Relaxed structures from a DFT study of MoF4 adsorbed on Si-terminated Mo5Si3(110)

They can include metastable forms and reference structures, such as a clean host or a free molecule. Learned potentials proposed many of the starting structures, and made any amorphous part.

A slab (F4Mo31Si24), relaxed in rev-vdW-DF2 with the first 21 atoms held:
59
Lattice="10.0396 0 0 -0.743 10.012 0 0 0 22.5" pbc="T T F"
Si 9.141 0.834 6
Si 7.344 2.503 6
Si 5.547 4.172 6
Si 3.75 5.84 6
Si 1.953 7.509 6
Si 0.156 9.178 6
Mo 6.842 0.161 7.01
Mo 1.4 1.508 7.01
Mo 3.248 3.498 7.01
Mo 7.846 4.845 7.01
Mo -0.346 6.835 7.01
Mo 4.251 8.183 7.01
Si 4.121 0.834 7.129
Si 0.527 4.172 7.129
Si 6.973 7.509 7.129
Mo 8.93 2.409 8.058
Mo 5.758 2.597 8.058
Mo 5.335 5.746 8.058
Mo 2.164 5.935 8.058
Mo 1.741 9.083 8.058
Mo 8.61 9.272 8.058
Mo 5.014 0.016 9.421
Si 0.754 0.838 9.385
Si 7.472 0.838 9.399
Mo 3.242 1.655 9.418
Mo 1.415 3.36 9.431
Si 3.888 4.165 9.381
Si 7.225 4.151 9.385
Mo -0.348 4.997 9.431
Mo 7.857 6.693 9.418
Si 0.272 7.523 9.381
Si 3.625 7.508 9.372
Mo 6.09 8.338 9.421
Mo 5.359 5.767 10.726
Mo 2.144 5.913 10.737
Mo 1.76 9.108 10.726
Mo 8.949 2.429 10.765
Mo 5.761 2.559 10.782
Mo 8.571 9.271 10.782
Mo 1.478 1.536 11.713
Mo 3.26 3.505 11.735
Mo 7.869 4.925 11.712
Mo -0.341 6.847 11.735
Mo 4.237 8.168 11.71
Si 4.114 0.852 11.802
Si 0.531 4.175 11.85
Si 6.991 7.502 11.802
Mo 6.82 0.136 11.889
Si 9.239 0.923 12.787
Si 7.425 2.606 12.788
Si 5.572 4.204 12.756
Si 3.754 5.85 12.768
Si 1.962 7.513 12.768
Si 0.186 9.205 12.756
F 5.545 9.573 13.862
Mo 7.573 0.948 14.663
F 5.95 1.854 15.055
F 7.858 9.41 15.056
F 8.544 1.996 15.864

A slab (F4Mo31Si24), relaxed in rev-vdW-DF2 with the first 21 atoms held:
59
Lattice="10.0396 0 0 -0.743 10.012 0 0 0 22.5" pbc="T T F"
Si 9.141 0.834 6
Si 7.344 2.503 6
Si 5.547 4.172 6
Si 3.75 5.84 6
Si 1.953 7.509 6
Si 0.156 9.178 6
Mo 6.842 0.161 7.01
Mo 1.4 1.508 7.01
Mo 3.248 3.498 7.01
Mo 7.846 4.845 7.01
Mo -0.346 6.835 7.01
Mo 4.251 8.183 7.01
Si 4.121 0.834 7.129
Si 0.527 4.172 7.129
Si 6.973 7.509 7.129
Mo 8.93 2.409 8.058
Mo 5.758 2.597 8.058
Mo 5.335 5.746 8.058
Mo 2.164 5.935 8.058
Mo 1.741 9.083 8.058
Mo 8.61 9.272 8.058
Mo 5.009 0.014 9.411
Si 0.756 0.835 9.393
Si 7.476 0.843 9.412
Mo 3.241 1.65 9.418
Mo 1.405 3.353 9.433
Si 3.869 4.173 9.375
Si 7.223 4.154 9.393
Mo -0.355 4.987 9.433
Mo 7.851 6.692 9.418
Si 0.281 7.504 9.376
Si 3.626 7.51 9.379
Mo 6.089 8.334 9.411
Mo 5.347 5.776 10.715
Mo 2.152 5.922 10.734
Mo 1.771 9.097 10.715
Mo 8.939 2.418 10.831
Mo 5.727 2.578 10.769
Mo 8.592 9.24 10.77
Mo 1.489 1.53 11.733
Mo 3.231 3.489 11.731
Mo 7.86 4.936 11.733
Mo -0.354 6.817 11.731
Mo 4.227 8.156 11.743
Si 4.131 0.828 11.807
Si 0.534 4.179 11.838
Si 6.965 7.519 11.806
Mo 6.822 0.14 11.934
Si 7.303 2.638 12.749
Si 5.545 4.262 12.731
Si 0.247 9.182 12.732
Si 9.279 0.802 12.751
Si 3.744 5.846 12.772
Si 1.959 7.503 12.772
Mo 6.84 0.162 14.27
F 8.967 0.588 14.471
F 7.109 2.314 14.471
F 5.077 0.531 14.781
F 6.592 8.443 14.784

A slab (F4Mo31Si24), relaxed in rev-vdW-DF2 with the first 21 atoms held:
59
Lattice="10.0396 0 0 -0.743 10.012 0 0 0 22.5" pbc="T T F"
Si 9.141 0.834 6
Si 7.344 2.503 6
Si 5.547 4.172 6
Si 3.75 5.84 6
Si 1.953 7.509 6
Si 0.156 9.178 6
Mo 6.842 0.161 7.01
Mo 1.4 1.508 7.01
Mo 3.248 3.498 7.01
Mo 7.846 4.845 7.01
Mo -0.346 6.835 7.01
Mo 4.251 8.183 7.01
Si 4.121 0.834 7.129
Si 0.527 4.172 7.129
Si 6.973 7.509 7.129
Mo 8.93 2.409 8.058
Mo 5.758 2.597 8.058
Mo 5.335 5.746 8.058
Mo 2.164 5.935 8.058
Mo 1.741 9.083 8.058
Mo 8.61 9.272 8.058
Mo 4.999 0.016 9.429
Si 0.779 0.819 9.388
Si 7.468 0.835 9.378
Mo 3.239 1.648 9.432
Mo 1.403 3.345 9.423
Si 3.879 4.171 9.382
Si 7.227 4.17 9.403
Mo -0.367 4.986 9.425
Mo 7.853 6.675 9.413
Si 0.286 7.521 9.373
Si 3.603 7.511 9.389
Mo 6.083 8.318 9.413
Mo 8.918 2.453 10.749
Mo 5.751 2.583 10.727
Mo 2.159 5.888 10.75
Mo 8.578 9.268 10.735
Mo 5.386 5.738 10.755
Mo 1.722 9.087 10.835
Mo 6.819 0.128 11.726
Mo 1.394 1.552 11.731
Mo 3.214 3.463 11.726
Mo 4.317 8.196 11.719
Si 4.112 0.827 11.841
Si 0.533 4.162 11.813
Mo -0.331 6.82 11.789
Si 6.971 7.531 11.782
Mo 7.826 4.85 11.908
Si 9.135 0.865 12.747
Si 3.809 5.846 12.739
Si 7.302 2.452 12.792
Si 5.485 4.101 12.787
Si 2.058 7.501 12.763
Si 0.065 9.192 12.853
F 8.118 5.463 13.955
Mo -0.384 6.883 14.176
F 1.759 7.545 14.461
F 8.154 7.854 14.802
F 0.555 5.404 14.867

A slab (F4Mo31Si24, net moment 0.9 μB), relaxed in rev-vdW-DF2 with the first 21 atoms held:
59
Lattice="10.0396 0 0 -0.743 10.012 0 0 0 22.5" pbc="T T F"
Si 9.141 0.834 6
Si 7.344 2.503 6
Si 5.547 4.172 6
Si 3.75 5.84 6
Si 1.953 7.509 6
Si 0.156 9.178 6
Mo 6.842 0.161 7.01
Mo 1.4 1.508 7.01
Mo 3.248 3.498 7.01
Mo 7.846 4.845 7.01
Mo -0.346 6.835 7.01
Mo 4.251 8.183 7.01
Si 4.121 0.834 7.129
Si 0.527 4.172 7.129
Si 6.973 7.509 7.129
Mo 8.93 2.409 8.058
Mo 5.758 2.597 8.058
Mo 5.335 5.746 8.058
Mo 2.164 5.935 8.058
Mo 1.741 9.083 8.058
Mo 8.61 9.272 8.058
Mo 5.01 0.021 9.414
Si 0.778 0.844 9.376
Si 7.475 0.856 9.392
Mo 3.245 1.668 9.429
Si 3.866 4.176 9.392
Si 7.213 4.176 9.371
Mo -0.354 4.997 9.415
Mo 7.855 6.702 9.421
Si 0.278 7.512 9.375
Si 3.621 7.5 9.379
Mo 6.091 8.337 9.418
Mo 1.417 3.364 9.493
Mo 5.34 5.778 10.706
Mo 1.761 9.063 10.722
Mo 8.982 2.462 10.763
Mo 5.724 2.624 10.751
Mo 2.155 5.87 10.777
Mo 8.606 9.288 10.752
Mo 6.821 0.163 11.739
Mo 7.868 4.894 11.698
Mo -0.344 6.829 11.713
Mo 4.291 8.23 11.713
Si 4.149 0.811 11.789
Mo 1.442 1.448 11.841
Si 6.979 7.522 11.829
Mo 3.328 3.524 11.874
Si 0.455 4.245 11.93
Si 7.3 2.522 12.718
Si 9.081 0.861 12.784
Si 5.627 4.285 12.791
Si 3.814 5.916 12.791
Si 1.979 7.504 12.756
Si 0.189 9.119 12.753
F 0.504 4.022 13.793
Mo 1.4 2.149 14.062
F 3.091 3.179 14.06
F 9.47 1.249 14.467
F 2.129 0.857 15.228

A slab (F4Mo31Si24), relaxed in rev-vdW-DF2 with the first 21 atoms held:
59
Lattice="10.0396 0 0 -0.743 10.012 0 0 0 22.5" pbc="T T F"
Si 9.141 0.834 6
Si 7.344 2.503 6
Si 5.547 4.172 6
Si 3.75 5.84 6
Si 1.953 7.509 6
Si 0.156 9.178 6
Mo 6.842 0.161 7.01
Mo 1.4 1.508 7.01
Mo 3.248 3.498 7.01
Mo 7.846 4.845 7.01
Mo -0.346 6.835 7.01
Mo 4.251 8.183 7.01
Si 4.121 0.834 7.129
Si 0.527 4.172 7.129
Si 6.973 7.509 7.129
Mo 8.93 2.409 8.058
Mo 5.758 2.597 8.058
Mo 5.335 5.746 8.058
Mo 2.164 5.935 8.058
Mo 1.741 9.083 8.058
Mo 8.61 9.272 8.058
Mo 5.002 0.002 9.435
Si 0.768 0.822 9.377
Si 7.472 0.813 9.399
Mo 3.237 1.65 9.416
Mo 1.405 3.345 9.423
Si 3.87 4.172 9.376
Si 7.219 4.167 9.37
Mo -0.351 4.984 9.421
Mo 7.867 6.678 9.403
Si 0.286 7.518 9.379
Si 3.63 7.498 9.383
Mo 6.087 8.323 9.463
Mo 8.912 2.415 10.74
Mo 5.754 2.551 10.712
Mo 5.341 5.749 10.743
Mo 2.143 5.922 10.738
Mo 1.785 9.077 10.753
Mo 8.611 9.274 10.755
Mo 1.417 1.504 11.723
Mo 3.245 3.494 11.724
Mo 7.861 4.809 11.711
Mo -0.341 6.78 11.703
Si 4.067 0.879 11.816
Si 0.533 4.146 11.838
Si 7.047 7.405 11.771
Mo 4.217 8.205 11.781
Mo 6.764 0.145 11.857
Si 5.534 4.162 12.747
Si 9.202 0.934 12.784
Si 7.291 2.508 12.789
Si 3.742 5.821 12.771
Si 1.925 7.45 12.792
Si 0.177 9.207 12.795
F 5.447 8.996 13.589
Mo 7.601 8.864 13.836
F -0.244 9.038 14.457
F 8.038 7.14 14.577
F 7.032 9.706 15.411
